Relaxed structures: amorphous Si81Ca19 oxynitride with 14% N

A learned potential made each cell by melting and quenching, and DFT then relaxed it at 0 K.

A cell of the glass, with its volume free (Ca7N8O53Si29), relaxed in r2SCAN+rVV10:
97
Lattice="10.9951 0 0 0 10.9951 0 0 0 10.9951" pbc="T T T"
Ca 0.934 7.544 0.023
Si 8.312 5.602 0.118
O 4.107 4.455 0.379
Si 4.353 7.708 0.432
O 1.44 5.133 0.629
O 3.589 9.165 0.607
Si 10.992 4.129 0.661
Si 7.362 8.257 0.659
Si 5.581 3.924 0.763
O 8.056 9.747 0.775
Si 4.492 10.498 0.888
N 6.779 5.174 0.956
O 9.707 5.341 0.982
Si 0.113 10.865 1.18
O 3.548 0.735 1.283
O 7.136 1.184 1.341
O 0.389 9.268 1.567
Si 8.172 0.026 1.799
O 4.686 6.863 1.785
N 9.722 0.587 1.866
N 1.079 0.881 2.144
O 5.367 3.244 2.241
N 10.848 3.397 2.152
Si 6.216 6.355 2.181
N 7.19 7.674 2.221
O 5.381 10.152 2.2
Si 2.643 0.847 2.62
Si 10.717 1.842 2.664
O 1.709 7.418 2.774
Si 0.396 8.427 2.975
O 10.062 7.609 3.123
O 7.617 10.612 3.314
O 3.174 2.169 3.405
Ca 10.232 5.283 3.36
Si 4.745 2.539 3.534
O 2.974 10.533 3.571
Si 5.98 10.674 3.613
O 6.08 5.663 3.682
O 5.569 1.22 3.971
Ca 8.259 8.509 4.044
O 3.509 5.77 4.134
O 10.428 1.736 4.248
Si 2.276 6.803 4.204
O 0.718 9.389 4.262
Si 4.907 5.18 4.668
Si 2.252 9.678 4.741
O 4.845 3.57 4.806
O 1.013 6.086 4.841
O 2.925 8.165 4.939
O 5.65 9.813 4.902
O 0.084 4.007 5.377
O 9.556 6.093 5.507
Si 10.688 2.425 5.707
O 7.374 7.615 5.832
Ca 5.134 8.053 6.095
O 2.435 10.442 6.129
O 1.15 1.827 6.205
Si 10.973 5.46 6.21
O 5.071 5.73 6.207
O 9.449 2.218 6.635
Si 8.424 6.652 6.552
Ca 5.144 0.147 6.817
O 7.603 5.29 7
Si 2.003 0.76 7.061
O 0.654 6.688 7.119
O 7.187 0.576 7.383
O 3.417 1.422 7.444
O 10.269 4.669 7.595
Si 6.088 5.466 7.562
Ca 3.511 3.602 7.657
O 9.217 7.414 7.735
Ca 7.973 2.91 7.986
O 4.977 9.2 8.015
O 5.657 4.071 8.152
O 1.156 0.216 8.284
O 6.025 6.906 8.317
Si 10.761 7.383 8.316
O 9.579 10.713 8.464
Si 7.981 10.829 8.556
O 7.406 9.34 8.93
Si 6.029 8.461 8.987
N 0.37 8.704 9.073
Si 0.051 10.327 9.069
O 2.609 4.72 9.181
Si 10.226 4.709 9.217
O 10.78 6.249 9.537
O 8.535 4.842 9.664
O 7.722 0.977 9.77
N 10.798 3.493 10.149
O 0.188 10.903 10.597
O 5.399 0.11 10.67
O 6.017 2.779 10.684
Si 2.812 5.155 10.673
O 3.191 6.817 10.684
N 5.839 8.179 10.691
Si 6.55 1.261 10.833
O 8.327 7.219 10.83

A cell of the glass, with its volume free (Ca7N10O54Si31), relaxed in r2SCAN+rVV10:
102
Lattice="11.0014 0 0 0 11.0014 0 0 0 11.0014" pbc="T T T"
O 7.106 8.652 0.095
Si 8.699 8.68 0.069
N 7.251 5.665 0.308
O 0.84 5.52 0.404
Si 1.279 10.58 0.413
O 1.839 9.029 0.464
O 2.332 0.765 0.748
O 5.802 2.931 0.704
Si 1.92 2.335 0.843
Si 3.277 8.179 0.822
Si 4.591 4.039 0.875
N 4.597 9.055 0.939
O 8.564 2.053 1.163
Si 9.956 2.929 1.222
O 0.027 10.607 1.423
O 0.427 2.279 1.522
N 3.168 3.282 1.588
Si 7.038 2.47 1.701
O 9.095 8.896 1.67
Si 6.857 5.41 1.848
N 5.075 5.327 1.933
O 2.979 7.232 2.218
O 9.953 4.092 2.413
Si 10.202 9.714 2.467
N 7.345 3.884 2.6
Ca 0.693 6.213 2.629
O 6.502 1.378 2.782
Si 4.16 6.328 2.987
O 7.344 6.442 3.026
O 0.254 8.576 3.145
Si 3.252 3.507 3.277
Si 8.761 3.692 3.497
O 3.14 5.131 3.697
O 4.408 0.351 3.8
O 2.019 10.339 3.844
O 9.085 2.141 3.895
O 2.05 2.705 3.947
Si 5.457 1.553 4.001
O 4.656 3.006 3.951
N 10.188 10.586 3.98
N 5.093 7.213 4.197
Si 0.638 9.675 4.342
Si 6.734 6.506 4.539
O 10.853 6.305 4.717
Si 9.899 1.073 4.802
O 8.901 4.564 4.809
Si 3.255 10.816 4.798
Si 9.409 5.998 5.31
O 8.183 7.134 5.282
O 0.285 1.656 5.378
O 6.375 5.254 5.426
O 6.137 1.514 5.472
Si 1.824 2.185 5.515
O 3.843 9.447 5.537
Si 4.339 7.878 5.625
O 0.799 9.196 5.843
N 2.825 0.904 6
Ca 4.386 4.776 5.997
O 3.196 6.861 6.08
O 9.048 0.882 6.191
O 2.016 3.526 6.418
Ca 1.302 5.784 6.663
O 5.53 8.04 6.799
O 9.629 5.778 6.926
Si 6.029 2.027 7.017
O 4.904 3.1 7.324
O 9.883 3.226 7.393
Si 8.955 1.896 7.453
O 7.482 2.521 7.52
Si 0.773 9.009 7.453
O 0.25 7.518 7.722
Ca 9.005 7.975 7.682
Ca 3.725 10.457 7.727
O 10.432 9.89 7.946
O 5.832 0.69 7.996
Si 9.65 4.651 8.102
O 2.053 9.268 8.322
Si 5.714 7.685 8.397
Ca 2.949 3.02 8.457
O 2.48 5.357 8.657
O 4.822 6.386 8.681
O 7.213 7.18 8.743
O 9.431 1.136 8.798
O 0.062 4.928 8.9
O 8.414 4.96 9.033
O 5.295 9.02 9.232
Si 10.164 10.802 9.29
O 3.83 1.203 9.424
Si 5.356 0.826 9.588
Si 3.639 5.855 9.62
Ca 0.804 7.272 9.904
O 0.612 0.016 9.983
Si 8.038 6.24 10.025
N 9.345 7.364 10.217
O 9.192 10.032 10.285
O 1.599 3.117 10.392
Si 0.463 4.35 10.391
O 4.177 4.51 10.383
O 3.113 7.027 10.619
N 6.19 0.158 10.767
O 10.079 3.595 10.771
Si 5.757 9.533 10.892

A cell of the glass, with its volume free (Ca7N8O53Si29), relaxed in r2SCAN+rVV10:
97
Lattice="11.0305 0 0 0 11.0305 0 0 0 11.0305" pbc="T T T"
O 1.359 3.814 0.224
Si 0.221 4.994 0.24
N 5.369 6.416 0.219
O 8.994 8.919 0.464
O 9.81 4.233 0.588
Si 9.397 2.663 0.714
Si 4.77 4.87 0.671
O 2.733 9.888 0.82
O 7.76 2.528 0.949
O 0.434 8.816 0.865
Si 2.785 3.677 0.996
N 6.48 8.691 1.183
O 0.435 6.086 1.361
O 5.935 4.235 1.603
Ca 5.957 0.235 1.749
O 3.407 5.124 1.661
Si 5.458 7.398 1.678
Si 8.079 8.82 1.788
O 3.953 7.89 2.039
O 10.109 2.194 2.065
O 0.419 0.051 2.25
Si 6.97 3.225 2.203
Si 3.366 9.427 2.237
O 2.601 2.731 2.31
Si 0.592 9.483 2.328
O 7.991 10.247 2.644
O 8.516 7.632 2.819
Ca 9.942 5.327 2.857
O 4.39 10.41 2.893
O 1.982 8.997 3.035
O 6.319 2.021 3.121
O 8.038 3.978 3.121
Ca 2.122 6.487 3.101
O 5.867 6.623 3.083
Si 10.726 1.168 3.163
O 10.516 9.006 3.36
O 0.975 4.509 3.516
Si 1.791 3.14 3.7
O 9.539 0.647 4.127
O 0.797 1.909 4.059
Si 9.45 8.09 4.204
Si 8.39 10.528 4.244
O 5.055 4.389 4.312
Si 5.855 5.818 4.509
O 10.201 6.754 4.619
Si 6.347 1.7 4.781
Si 8.144 4.045 4.806
O 7.067 0.246 4.936
O 2.736 3.319 5.005
O 9.671 3.991 5.049
O 7.367 5.461 5.033
N 8.607 9.17 5.184
O 7.334 2.803 5.411
O 2.216 6.113 5.432
N 4.839 1.812 5.495
Si 4.285 3.48 5.498
Ca 0.199 5.189 5.779
O 5.215 6.592 5.793
O 2.576 8.428 6.506
Si 2.337 6.888 6.813
O 4.144 10.442 6.809
Si 4.578 0.966 6.996
N 4.609 4.138 6.985
Si 4.98 5.749 7.219
Ca 7.541 10.242 7.173
O 0.843 6.634 7.573
Si 2.97 9.559 7.584
O 1.679 10.61 7.551
O 3.208 1.723 7.744
O 5.966 0.895 7.811
O 3.502 6.297 7.839
O 9.312 6.076 7.981
O 9.008 0.566 8.232
N 6.258 6.02 8.354
Si 1.973 0.845 8.483
O 0.544 1.606 8.675
O 8.021 3.829 8.746
Ca 3.139 3.879 8.739
Si 7.934 5.387 8.702
Si 10.687 6.601 8.71
N 3.231 9.034 9.123
Si 10.214 0.821 9.243
Ca 7.324 1.828 9.314
O 10.483 7.986 9.498
O 6.424 8.459 9.53
O 0.192 5.451 9.719
O 2.61 0.552 9.947
Si 6.361 6.835 9.869
O 10.66 10.504 10.034
O 7.878 6.239 10.149
Si 3.301 10.12 10.343
O 9.653 1.851 10.402
Si 10.409 9.061 10.709
Si 6.325 9.613 10.668
O 7.282 10.877 10.685
N 4.028 3.616 10.839
O 4.887 10.375 10.789

A cell of the glass, with its volume free (Ca7N8O53Si29), relaxed in r2SCAN+rVV10:
97
Lattice="11.0835 0 0 0 11.0835 0 0 0 11.0835" pbc="T T T"
O 9.151 2.936 0.018
Si 0.333 8.815 0.161
O 0.218 4.382 0.347
Si 9.687 4.402 0.343
Si 1.137 0.3 0.647
N 10.877 10.343 0.64
O 0.871 1.905 0.681
O 3.445 6.178 0.777
O 1.545 8.129 0.925
O 4.772 4.028 0.975
N 4.503 0.055 1.092
O 4.701 8.466 1.282
O 9.113 4.731 1.795
Si 4.274 7.042 1.952
Si 5.233 9.863 2.025
Ca 8.731 10.866 2.004
O 1.94 11.046 2.055
O 5.637 6.166 2.176
Si 3.469 0.442 2.402
Si 5.399 4.561 2.403
O 6.743 9.712 2.489
O 6.775 3.791 2.576
Si 8.343 3.867 2.907
Ca 1.841 8.802 3.012
O 8.703 2.271 3.102
O 3.275 1.874 3.169
O 3.616 7.383 3.346
N 4.173 10.293 3.432
O 4.5 4.412 3.773
O 0.024 7.753 3.878
O 8.721 4.653 4.244
O 9.489 0.186 4.309
Ca 5.739 8.025 4.484
Si 8.568 1.457 4.563
O 7.003 1.011 4.827
Si 2.96 1.798 4.796
O 1.612 5.748 4.903
O 2.264 0.246 4.977
Si 0.758 7.154 5.119
Si 3.866 10.633 5.109
N 6.244 5.973 5.205
O 2.207 3.116 5.315
Si 5.168 4.724 5.265
N 4.389 1.158 5.533
O 1.773 8.478 5.5
O 5.96 3.338 5.635
Si 9.227 4.111 5.677
O 10.827 4.166 5.714
Si 5.953 1.75 5.839
O 8.819 2.538 5.752
Si 1.328 4.405 5.808
Ca 11.05 10.728 5.877
N 4.211 9.331 6.153
O 7.663 7.671 6.472
O 4.175 4.992 6.593
Si 7.185 6.084 6.578
O 0.124 6.926 6.627
O 8.476 5.064 6.748
O 0.118 1.656 6.839
Si 2.739 8.766 6.791
O 9.709 9.506 7.136
O 6.353 1.357 7.375
O 1.617 4.873 7.363
Si 8.538 8.522 7.574
O 2.129 10.037 7.663
Si 1.152 6.376 7.756
O 2.499 7.416 7.773
O 6.262 5.792 7.944
Si 4.883 4.932 8.093
Ca 5.561 10.146 8.125
Si 10.865 1.694 8.362
O 4.959 3.37 8.394
O 9.154 7.323 8.516
O 7.539 9.36 8.525
O 9.289 1.61 8.849
Si 5.745 2.023 8.803
O 0.19 0.18 8.909
Si 1.517 10.382 9.131
O 0.453 6.359 9.216
O 0.558 2.794 9.289
N 4.84 0.855 9.447
O 4.169 5.471 9.534
Ca 9.31 10.261 9.593
O 7.005 2.577 9.666
Si 10.002 6.752 9.718
O 0.961 8.94 9.664
O 4.229 9.46 9.829
Si 8.355 1.888 10.185
Ca 2.996 7.73 10.218
O 9.234 5.479 10.322
N 2.294 0.044 10.444
Si 4.04 10.965 10.484
O 2.582 3.761 10.725
Si 1.075 3.177 10.774
O 10.101 7.891 10.894
O 8.19 0.514 10.989
Si 3.776 4.783 11.018

A cell of the glass, with its volume free (Ca7N10O54Si31), relaxed in r2SCAN+rVV10:
102
Lattice="11.3437 0 0 0 11.3437 0 0 0 11.3437" pbc="T T T"
Si 1.328 4.048 0.015
N 4.099 0.638 0.08
O 2.364 2.841 0.106
Si 6.592 6.276 0.319
O 1.405 0.516 0.393
O 2.008 5.517 0.378
Si 0.208 10.803 0.649
Si 2.721 1.375 0.731
O 11.23 3.941 0.677
Ca 10.688 6.323 0.666
O 5.873 9.97 0.655
Si 5.625 0.229 0.76
O 10.173 0.225 0.839
Ca 9.564 2.359 0.846
Si 5.063 8.618 0.886
O 7.265 5.08 1.168
O 6.106 7.446 1.364
O 0.745 9.912 1.888
O 3.965 8.831 2.04
O 0.702 7.248 2.06
O 9.078 6.693 2.199
O 3.084 1.663 2.279
N 5.658 0.614 2.437
Si 8.15 5.443 2.486
O 8.947 4.008 2.717
O 8.237 1.504 2.794
Si 0.786 8.614 2.829
Si 4.172 0.934 3.238
O 7.771 10.204 3.16
Si 7.151 0.291 3.283
Ca 1.928 5.851 3.383
Si 3.62 9.336 3.539
Si 8.531 2.785 3.742
Ca 8.383 8.259 3.732
O 3.367 10.92 3.657
O 7.197 5.892 3.789
O 2.168 8.589 3.766
O 10.842 8.769 3.863
O 2.708 4.039 4.145
O 4.892 9.04 4.497
N 4.4 1.898 4.647
N 7.148 3.367 4.552
O 9.802 2.492 4.707
O 0.251 5.968 4.697
O 6.806 0.785 4.817
O 1.587 1.635 4.822
Si 2.852 2.772 5.048
Si 7.486 4.963 5.129
Si 6.029 2.181 5.164
O 11.035 10.994 5.16
O 9.075 5.319 5.302
Si 10.931 9.384 5.362
Si 0.719 0.716 5.822
Si 10.633 5.556 5.845
O 9.535 8.818 6.035
O 5.886 7.548 6.126
O 0.831 8.874 6.229
Si 5.05 8.992 6.162
Si 10.068 2.797 6.288
O 2.944 2.83 6.641
O 10.996 4.103 6.559
N 6.768 5.056 6.675
O 11.108 1.638 6.83
O 6.018 2.459 6.771
N 3.572 9.334 6.783
O 1.718 11.235 6.813
O 6.105 10.095 6.881
Ca 3.938 0.657 6.974
O 8.634 2.944 6.977
O 10.542 6.61 7.078
Si 2.01 9.584 7.133
Si 6.564 6.653 7.304
Si 7.144 3.498 7.438
Si 9.588 7.865 7.429
N 8.06 7.328 7.869
Ca 1.535 2.849 8.228
Si 6.437 10.578 8.459
O 7.31 0.637 8.613
O 10.262 8.777 8.599
N 5.755 7.089 8.735
O 1.539 9.341 8.668
O 4.92 11.044 8.939
O 2.975 1.37 8.989
O 7.2 3.482 9.011
Si 7.242 7.878 9.298
O 3.139 6.32 9.351
N 7.245 9.51 9.448
Si 0.304 8.731 9.525
O 5.45 2.13 9.7
O 1.213 4.524 9.733
Si 4.308 1.001 9.766
Si 7.129 1.911 9.772
Si 4.576 6.804 9.892
Si 1.738 6.103 10.14
N 0.546 7.218 10.147
O 8.711 1.972 10.266
Ca 8.83 10.986 10.385
O 7.673 6.999 10.654
O 11.253 9.853 10.674
O 5.277 5.711 10.908
O 4.357 8.121 10.851
O 6.863 0.865 11.279

A cell of the glass, with its volume free (Ca7N8O53Si29), relaxed in r2SCAN+rVV10:
97
Lattice="10.8392 0 0 0 10.8392 0 0 0 10.8392" pbc="T T T"
Si 3.228 0.191 0.156
O 2.696 4.106 0.283
N 9.575 9.631 0.458
O 8.094 3.001 0.604
Si 8.628 6.053 0.712
O 4.787 7.557 0.803
Ca 6.191 1.4 0.9
Si 9.282 1.933 0.882
O 2.521 9.789 0.935
O 9.814 5.013 0.984
O 0.657 7.909 1.224
O 3.574 1.305 1.331
O 8.47 0.793 1.725
O 10.512 2.635 1.67
Si 2.669 4.401 1.817
Si 1.821 8.815 1.982
Si 8.8 10.031 1.976
Si 10.553 4.194 2.146
O 8.117 6.668 2.105
Si 4.278 6.994 2.224
O 7.308 9.375 2.173
O 1.159 4.93 2.333
O 3.817 5.464 2.261
O 6.568 4.632 2.629
O 2.892 7.765 2.62
O 5.356 2.338 2.785
Si 3.725 1.875 2.873
O 2.833 3.212 2.905
Si 7 6.084 3.163
N 5.704 7.209 3.166
O 1.195 9.668 3.184
O 4.938 9.748 3.178
Si 6.271 8.827 3.297
O 9.553 9.882 3.364
Si 6.37 3.336 3.65
O 9.872 4.436 3.61
N 7.799 2.624 4.017
N 3.428 0.959 4.2
Si 0.018 9.485 4.32
Ca 0.666 6.054 4.382
Si 4.026 10.309 4.42
O 7.732 6.016 4.601
Si 9.134 3.295 4.672
O 10.62 7.929 4.721
O 5.386 4.013 4.805
O 6.89 8.892 4.812
O 10.528 2.477 5.05
O 2.999 9.147 4.996
O 0.019 10.277 5.715
O 5.073 10.402 5.732
O 2.585 6.576 5.751
O 1.195 4.41 6.147
N 8.807 4.103 6.201
Si 7.971 5.593 6.151
Si 3.185 8.066 6.157
Si 5.982 9.108 6.19
Si 0.665 2.808 6.313
Si 5.306 4.263 6.406
O 4.787 7.963 6.469
Ca 3.966 1.467 6.557
Ca 9.184 8.91 6.581
O 1.828 1.808 6.678
Si 2.426 5.292 6.836
O 6.453 5.38 6.834
O 5.79 2.806 6.97
O 8.645 6.736 7.024
N 3.797 4.436 7.086
O 7.038 9.058 7.358
O 2.27 8.527 7.457
Si 8.984 3.178 7.648
O 10.53 2.665 7.652
O 8.002 1.887 7.83
Ca 0.827 0.219 7.974
O 1.809 6.048 8.183
N 5.506 0.57 8.261
Si 6.398 1.973 8.261
Ca 7.03 7.013 8.569
O 9.613 10.084 8.563
Si 1.847 7.585 8.746
O 8.669 4.09 8.967
O 5.052 6.168 9.375
O 0.492 8.16 9.426
O 5.511 8.674 9.385
Si 5.806 10.301 9.44
Ca 4.084 4.165 9.49
O 2.438 0.544 9.67
N 6.193 2.965 9.665
O 2.981 7.769 9.853
Si 8.996 10.579 9.931
Si 7.534 3.84 10.129
Si 4.559 7.507 10.059
O 7.339 10.585 10.089
O 9.623 1.242 10.294
O 9.27 7.158 10.563
O 7.407 5.39 10.695
Si 10.473 8.244 10.838
O 4.844 10.646 10.752
